Relaxed crystal structures

Li8AgTa7O24 (P1), relaxed in r2SCAN:
{"group": "P1", "cell": {"a": 6.951, "b": 9.969, "c": 6.936, "alpha": 109.14, "beta": 86.06, "gamma": 70.62}, "sites": [["Li", "1a", 0, 0, 0], ["Li", "1a", 0.0086, 0.0252, 0.5195], ["Li", "1a", 0.7108, 0.5351, 0.7856], ["Li", "1a", 0.7407, 0.5024, 0.266], ["Li", "1a", 0.4895, 0.0057, 0.5139], ["Li", "1a", 0.5046, 0.0311, 0.0031], ["Li", "1a", 0.2323, 0.5217, 0.2731], ["Li", "1a", 0.243, 0.5431, 0.7659], ["Ag", "1a", 0.0554, 0.3222, 0.8805], ["Ta", "1a", 0.4228, 0.7587, 0.6337], ["Ta", "1a", 0.8611, 0.7637, 0.6954], ["Ta", "1a", 0.6427, 0.2537, 0.8261], ["Ta", "1a", 0.551, 0.2716, 0.3942], ["Ta", "1a", 0.9152, 0.7636, 0.1404], ["Ta", "1a", 0.3601, 0.7588, 0.1929], ["Ta", "1a", 0.1008, 0.2722, 0.3333], ["O", "1a", 0.0072, 0.251, 0.5878], ["O", "1a", 0.4629, 0.7435, 0.9204], ["O", "1a", 0.6478, 0.769, 0.2354], ["O", "1a", 0.8084, 0.2826, 0.2962], ["O", "1a", 0.9365, 0.6205, 0.8597], ["O", "1a", 0.5368, 0.4075, 0.6701], ["O", "1a", 0.7464, 0.414, 0.9637], ["O", "1a", 0.7312, 0.6162, 0.5678], ["O", "1a", 0.5798, 0.9023, 0.7151], ["O", "1a", 0.8688, 0.0867, 0.8016], ["O", "1a", 0.6776, 0.1192, 0.5052], ["O", "1a", 0.7932, 0.9073, 1.0059], ["O", "1a", 0.5124, 0.2722, 0.0958], ["O", "1a", 0.9583, 0.7547, 0.4269], ["O", "1a", 0.1575, 0.7574, 0.7315], ["O", "1a", 0.3629, 0.227, 0.7983], ["O", "1a", 0.4415, 0.6143, 0.3557], ["O", "1a", 0.0469, 0.4163, 0.1819], ["O", "1a", 0.2439, 0.4096, 0.4695], ["O", "1a", 0.2249, 0.6163, 0.0693], ["O", "1a", 0.0828, 0.9029, 0.2161], ["O", "1a", 0.3883, 0.1222, 0.3097], ["O", "1a", 0.1957, 0.1039, 0.065], ["O", "1a", 0.2954, 0.902, 0.502]]}

Li7FeTa8O24 (P1), relaxed in r2SCAN:
{"group": "P1", "cell": {"a": 6.932, "b": 9.914, "c": 6.93, "alpha": 108.43, "beta": 85.64, "gamma": 70.4}, "sites": [["Fe", "1a", 1.0781, -0.0545, 0.9238], ["Li", "1a", 0.0057, 0.0126, 0.4955], ["Li", "1a", 0.7337, 0.5078, 0.7607], ["Li", "1a", 0.7465, 0.4834, 0.2556], ["Li", "1a", 0.5102, -0.0114, 0.4849], ["Li", "1a", 0.5089, 0.0151, -0.001], ["Li", "1a", 0.2319, 0.5159, 0.2652], ["Li", "1a", 0.2502, 0.5048, 0.7521], ["Ta", "1a", 0.0677, 0.2583, 0.8796], ["Ta", "1a", 0.4331, 0.7481, 0.6239], ["Ta", "1a", 0.8726, 0.743, 0.6771], ["Ta", "1a", 0.6278, 0.25, 0.8191], ["Ta", "1a", 0.5708, 0.2516, 0.3787], ["Ta", "1a", 0.9307, 0.7455, 0.1227], ["Ta", "1a", 0.3753, 0.7454, 0.1835], ["Ta", "1a", 0.1266, 0.256, 0.3238], ["O", "1a", 0.0313, 0.2517, 0.5865], ["O", "1a", 0.4692, 0.7401, 0.9116], ["O", "1a", 0.6583, 0.7587, 0.2232], ["O", "1a", 0.8273, 0.2678, 0.2924], ["O", "1a", 0.9436, 0.6012, 0.8486], ["O", "1a", 0.5487, 0.3952, 0.6575], ["O", "1a", 0.7557, 0.3959, 0.9484], ["O", "1a", 0.7399, 0.6013, 0.5533], ["O", "1a", 0.5957, 0.8934, 0.6984], ["O", "1a", 0.9156, 0.1064, 0.7989], ["O", "1a", 0.6983, 0.1061, 0.5117], ["O", "1a", 0.8111, 0.8913, 0.9849], ["O", "1a", 0.5418, 0.2369, 0.0787], ["O", "1a", 0.9735, 0.7381, 0.409], ["O", "1a", 0.1716, 0.7282, 0.708], ["O", "1a", 0.3341, 0.2561, 0.7862], ["O", "1a", 0.4503, 0.6024, 0.3403], ["O", "1a", 0.0491, 0.4002, 0.1565], ["O", "1a", 0.2618, 0.3972, 0.4444], ["O", "1a", 0.2389, 0.6035, 0.0528], ["O", "1a", 0.0919, 0.8935, 0.1977], ["O", "1a", 0.4048, 0.1082, 0.3036], ["O", "1a", 0.1937, 0.1122, 0.0172], ["O", "1a", 0.3018, 0.8921, 0.4847]]}

Li7FeTa8O24 (P1), relaxed in HSEsol:
{"group": "P1", "cell": {"a": 6.88, "b": 9.89, "c": 6.879, "alpha": 108.46, "beta": 85.61, "gamma": 70.48}, "sites": [["Fe", "1a", 1.0812, -0.054, 0.9249], ["Li", "1a", 0.0019, -0.0104, 0.4961], ["Li", "1a", 0.7459, 0.4998, 0.752], ["Li", "1a", 0.7463, 0.4835, 0.2559], ["Li", "1a", 0.5052, -0.0083, 0.4898], ["Li", "1a", 0.5051, 0.0188, 0], ["Li", "1a", 0.2341, 0.5168, 0.2659], ["Li", "1a", 0.2513, 0.5094, 0.7513], ["Ta", "1a", 0.0677, 0.2604, 0.8806], ["Ta", "1a", 0.4341, 0.7477, 0.6248], ["Ta", "1a", 0.8704, 0.7455, 0.6798], ["Ta", "1a", 0.6306, 0.2487, 0.8176], ["Ta", "1a", 0.5714, 0.2509, 0.3783], ["Ta", "1a", 0.9309, 0.7475, 0.1232], ["Ta", "1a", 0.3773, 0.7441, 0.1832], ["Ta", "1a", 0.1252, 0.2595, 0.3256], ["O", "1a", 0.0263, 0.2698, 0.5968], ["O", "1a", 0.4712, 0.7357, 0.9092], ["O", "1a", 0.6592, 0.7583, 0.2227], ["O", "1a", 0.8281, 0.2695, 0.2954], ["O", "1a", 0.9433, 0.6044, 0.8487], ["O", "1a", 0.5501, 0.3931, 0.659], ["O", "1a", 0.7552, 0.3953, 0.9514], ["O", "1a", 0.7434, 0.6028, 0.5516], ["O", "1a", 0.5933, 0.894, 0.7009], ["O", "1a", 0.9212, 0.1082, 0.7945], ["O", "1a", 0.6992, 0.1058, 0.5118], ["O", "1a", 0.8108, 0.8923, 0.9846], ["O", "1a", 0.5482, 0.2321, 0.0771], ["O", "1a", 0.9691, 0.7499, 0.4153], ["O", "1a", 0.171, 0.7285, 0.7075], ["O", "1a", 0.339, 0.2514, 0.7864], ["O", "1a", 0.4512, 0.6025, 0.3393], ["O", "1a", 0.0499, 0.4016, 0.1583], ["O", "1a", 0.268, 0.3977, 0.4412], ["O", "1a", 0.2352, 0.6044, 0.0554], ["O", "1a", 0.0937, 0.8916, 0.1961], ["O", "1a", 0.4016, 0.1112, 0.3079], ["O", "1a", 0.1914, 0.1157, 0.0206], ["O", "1a", 0.3031, 0.8902, 0.4823]]}

Li8Ta7WO24 (P1), relaxed in r2SCAN:
{"group": "P1", "cell": {"a": 6.916, "b": 9.775, "c": 6.918, "alpha": 109.11, "beta": 85.71, "gamma": 70.91}, "sites": [["Li", "1a", 0, 0, 0], ["Li", "1a", -0.0033, 0.0114, 0.5085], ["Li", "1a", 0.7335, 0.5126, 0.7676], ["Li", "1a", 0.7431, 0.4933, 0.2604], ["Li", "1a", 0.5007, -0.0048, 0.4961], ["Li", "1a", 0.4946, 0.0134, 0.0077], ["Li", "1a", 0.2318, 0.5124, 0.2655], ["Li", "1a", 0.2396, 0.5084, 0.7606], ["W", "1a", 0.0639, 0.2551, 0.8761], ["Ta", "1a", 0.4239, 0.7537, 0.6303], ["Ta", "1a", 0.8651, 0.7553, 0.6891], ["Ta", "1a", 0.6219, 0.2546, 0.8289], ["Ta", "1a", 0.5584, 0.2557, 0.3876], ["Ta", "1a", 0.9218, 0.7571, 0.1323], ["Ta", "1a", 0.3657, 0.7548, 0.1887], ["Ta", "1a", 0.1175, 0.2555, 0.3233], ["O", "1a", 0.0226, 0.2512, 0.5917], ["O", "1a", 0.4673, 0.7489, 0.9209], ["O", "1a", 0.6537, 0.764, 0.2341], ["O", "1a", 0.8209, 0.2612, 0.2927], ["O", "1a", 0.9392, 0.611, 0.8553], ["O", "1a", 0.5391, 0.4018, 0.6672], ["O", "1a", 0.7523, 0.4007, 0.9557], ["O", "1a", 0.7349, 0.6076, 0.5611], ["O", "1a", 0.5864, 0.9013, 0.7084], ["O", "1a", 0.899, 0.1088, 0.809], ["O", "1a", 0.6875, 0.1088, 0.5188], ["O", "1a", 0.7969, 0.9037, 0.9988], ["O", "1a", 0.5204, 0.2508, 0.089], ["O", "1a", 0.9656, 0.7523, 0.4227], ["O", "1a", 0.1587, 0.7543, 0.73], ["O", "1a", 0.3197, 0.2564, 0.7864], ["O", "1a", 0.4444, 0.6071, 0.3511], ["O", "1a", 0.0427, 0.3989, 0.1623], ["O", "1a", 0.2502, 0.402, 0.4552], ["O", "1a", 0.232, 0.609, 0.0625], ["O", "1a", 0.0883, 0.9026, 0.208], ["O", "1a", 0.3971, 0.109, 0.3084], ["O", "1a", 0.1857, 0.112, 0.0194], ["O", "1a", 0.2955, 0.8998, 0.4993]]}

Li8NiTa7O24 (P1), relaxed in r2SCAN:
{"group": "P1", "cell": {"a": 6.973, "b": 9.488, "c": 6.906, "alpha": 108.88, "beta": 86.78, "gamma": 69.6}, "sites": [["Li", "1a", 0, 0, 0], ["Li", "1a", 0.0286, -0.0072, 0.4991], ["Li", "1a", 0.7859, 0.4769, 0.7448], ["Li", "1a", 0.7673, 0.4945, 0.2444], ["Li", "1a", 0.4727, 0.0103, 0.523], ["Li", "1a", 0.5022, -0.0099, -0.0067], ["Li", "1a", 0.2541, 0.5054, 0.2642], ["Li", "1a", 0.266, 0.51, 0.7531], ["Ni", "1a", 0.0904, 0.2738, 0.8819], ["Ta", "1a", 0.4538, 0.7335, 0.6223], ["Ta", "1a", 0.8888, 0.7574, 0.6878], ["Ta", "1a", 0.6612, 0.2159, 0.8061], ["Ta", "1a", 0.5745, 0.2434, 0.3728], ["Ta", "1a", 0.9404, 0.7406, 0.1281], ["Ta", "1a", 0.3881, 0.7399, 0.1794], ["Ta", "1a", 0.1268, 0.2453, 0.3197], ["O", "1a", 0.0454, 0.2346, 0.5952], ["O", "1a", 0.4815, 0.7479, 0.9191], ["O", "1a", 0.6877, 0.7193, 0.2107], ["O", "1a", 0.8369, 0.2495, 0.2897], ["O", "1a", 0.9672, 0.5958, 0.845], ["O", "1a", 0.5657, 0.3833, 0.6556], ["O", "1a", 0.8035, 0.3508, 0.9401], ["O", "1a", 0.766, 0.5941, 0.5566], ["O", "1a", 0.5951, 0.8924, 0.7002], ["O", "1a", 0.8802, 0.0219, 0.76], ["O", "1a", 0.6944, 0.0828, 0.4837], ["O", "1a", 0.8021, 0.8968, 1.0107], ["O", "1a", 0.5394, 0.2344, 0.0739], ["O", "1a", 0.9909, 0.7325, 0.4102], ["O", "1a", 0.1872, 0.7323, 0.719], ["O", "1a", 0.3535, 0.2334, 0.7881], ["O", "1a", 0.4721, 0.5803, 0.3432], ["O", "1a", 0.0703, 0.3952, 0.1526], ["O", "1a", 0.2638, 0.3897, 0.4504], ["O", "1a", 0.2591, 0.5927, 0.0527], ["O", "1a", 0.1075, 0.8957, 0.1999], ["O", "1a", 0.3982, 0.088, 0.2849], ["O", "1a", 0.1774, 0.1189, -0.0013], ["O", "1a", 0.3179, 0.8818, 0.4861]]}

Li8Ta7VO24 (P1), relaxed in r2SCAN:
{"group": "P1", "cell": {"a": 6.895, "b": 9.766, "c": 6.889, "alpha": 108.93, "beta": 85.45, "gamma": 70.97}, "sites": [["Li", "1a", 0, 0, 0], ["Li", "1a", 0.0177, 0.0088, 0.4943], ["Li", "1a", 0.7904, 0.4704, 0.724], ["Li", "1a", 0.7621, 0.4987, 0.2344], ["Li", "1a", 0.4989, -0.0028, 0.5038], ["Li", "1a", 0.5104, -0.0185, -0.0115], ["Li", "1a", 0.2596, 0.4927, 0.241], ["Li", "1a", 0.2586, 0.4982, 0.7403], ["V", "1a", 0.0911, 0.2396, 0.8821], ["Ta", "1a", 0.4428, 0.7387, 0.613], ["Ta", "1a", 0.8853, 0.7384, 0.67], ["Ta", "1a", 0.6536, 0.2411, 0.8162], ["Ta", "1a", 0.5773, 0.2399, 0.3705], ["Ta", "1a", 0.9419, 0.7408, 0.1137], ["Ta", "1a", 0.3832, 0.7417, 0.1722], ["Ta", "1a", 0.1344, 0.2397, 0.314], ["O", "1a", 0.0295, 0.24, 0.5738], ["O", "1a", 0.4764, 0.7538, 0.9125], ["O", "1a", 0.6783, 0.7364, 0.2113], ["O", "1a", 0.8428, 0.2337, 0.2651], ["O", "1a", 0.9598, 0.5947, 0.8358], ["O", "1a", 0.5565, 0.3857, 0.6488], ["O", "1a", 0.7801, 0.3854, 0.9368], ["O", "1a", 0.7524, 0.5907, 0.5445], ["O", "1a", 0.6087, 0.8854, 0.6863], ["O", "1a", 0.9243, 0.0957, 0.7933], ["O", "1a", 0.7, 0.0952, 0.5063], ["O", "1a", 0.8135, 0.8881, 0.9821], ["O", "1a", 0.5321, 0.2427, 0.0727], ["O", "1a", 0.9893, 0.7285, 0.3995], ["O", "1a", 0.1798, 0.7337, 0.7102], ["O", "1a", 0.321, 0.2374, 0.7732], ["O", "1a", 0.4619, 0.5917, 0.3334], ["O", "1a", 0.0618, 0.3816, 0.1376], ["O", "1a", 0.2641, 0.3873, 0.4379], ["O", "1a", 0.2546, 0.5947, 0.0401], ["O", "1a", 0.1024, 0.8895, 0.1949], ["O", "1a", 0.4125, 0.0926, 0.2907], ["O", "1a", 0.2045, 0.0975, -0.0044], ["O", "1a", 0.3143, 0.885, 0.4819]]}

Li8CuTa7O24 (P1), relaxed in r2SCAN:
{"group": "P1", "cell": {"a": 6.935, "b": 9.912, "c": 6.895, "alpha": 109.37, "beta": 86.22, "gamma": 70.28}, "sites": [["Li", "1a", 0, 0, 0], ["Li", "1a", 0.014, 0.0229, 0.5134], ["Li", "1a", 0.7279, 0.5225, 0.7688], ["Li", "1a", 0.7495, 0.5149, 0.25], ["Li", "1a", 0.4723, 0.0172, 0.5265], ["Li", "1a", 0.5085, 0.0248, -0.0013], ["Li", "1a", 0.2427, 0.5092, 0.2526], ["Li", "1a", 0.2472, 0.5356, 0.755], ["Cu", "1a", 0.052, 0.3221, 0.8728], ["Ta", "1a", 0.4287, 0.7538, 0.6264], ["Ta", "1a", 0.8678, 0.7595, 0.6876], ["Ta", "1a", 0.6452, 0.2503, 0.8226], ["Ta", "1a", 0.5543, 0.2666, 0.3859], ["Ta", "1a", 0.9218, 0.7573, 0.1325], ["Ta", "1a", 0.3663, 0.7536, 0.1843], ["Ta", "1a", 0.1034, 0.2694, 0.324], ["O", "1a", 0.0179, 0.2588, 0.5949], ["O", "1a", 0.4711, 0.7406, 0.9126], ["O", "1a", 0.661, 0.7497, 0.2229], ["O", "1a", 0.8188, 0.2681, 0.2892], ["O", "1a", 0.9447, 0.6135, 0.8487], ["O", "1a", 0.5405, 0.4047, 0.6632], ["O", "1a", 0.7658, 0.4016, 0.9493], ["O", "1a", 0.7405, 0.61, 0.5557], ["O", "1a", 0.5849, 0.9001, 0.7075], ["O", "1a", 0.8745, 0.0823, 0.7945], ["O", "1a", 0.6739, 0.1155, 0.5057], ["O", "1a", 0.7946, 0.9039, 1.0029], ["O", "1a", 0.5145, 0.2641, 0.086], ["O", "1a", 0.9671, 0.749, 0.4179], ["O", "1a", 0.1623, 0.7547, 0.7266], ["O", "1a", 0.3354, 0.2421, 0.7948], ["O", "1a", 0.4465, 0.6072, 0.3472], ["O", "1a", 0.0527, 0.4034, 0.1537], ["O", "1a", 0.2467, 0.4089, 0.4556], ["O", "1a", 0.2335, 0.6101, 0.0577], ["O", "1a", 0.0872, 0.8999, 0.2095], ["O", "1a", 0.3896, 0.1175, 0.3045], ["O", "1a", 0.2029, 0.0974, 0.0535], ["O", "1a", 0.3009, 0.8983, 0.4944]]}

Li8Ta7MoO24 (Cm), relaxed in r2SCAN:
{"group": "Cm", "cell": {"a": 9.401, "b": 17.134, "c": 6.915, "beta": 132.73}, "sites": [["Li", "4b", 0, 0.1177, 0], ["Li", "4b", 0.0002, 0.1302, 0.4936], ["Li", "4b", 0.0088, 0.3711, 0.9942], ["Li", "4b", 0.0112, 0.3793, 0.495], ["Ta", "2a", 0.2027, 0, 0.9487], ["Ta", "2a", 0.6991, 0, 0.9409], ["Ta", "2a", 0.76, 0, 0.441], ["Ta", "4b", 0.2538, 0.2503, 0.548], ["Ta", "4b", 0.3113, 0.2511, 0.048], ["Mo", "2a", 0.2581, 0, 0.4459], ["O", "2a", 0.1548, 0, 0.5902], ["O", "2a", 0.461, 0, 0.0979], ["O", "2a", 0.657, 0, 0.6], ["O", "2a", 0.9601, 0, 0.0955], ["O", "4b", 0.0464, 0.2551, 0.8807], ["O", "4b", 0.046, 0.3233, 0.2892], ["O", "4b", 0.0509, 0.1769, 0.2893], ["O", "4b", 0.2543, 0.4265, 0.2011], ["O", "4b", 0.2551, 0.0728, 0.2037], ["O", "4b", 0.2551, 0.1773, 0.7892], ["O", "4b", 0.261, 0.3242, 0.7899], ["O", "4b", 0.352, 0.2549, 0.3814], ["O", "4b", 0.4665, 0.0723, 0.7013], ["O", "4b", 0.4663, 0.4271, 0.701]]}
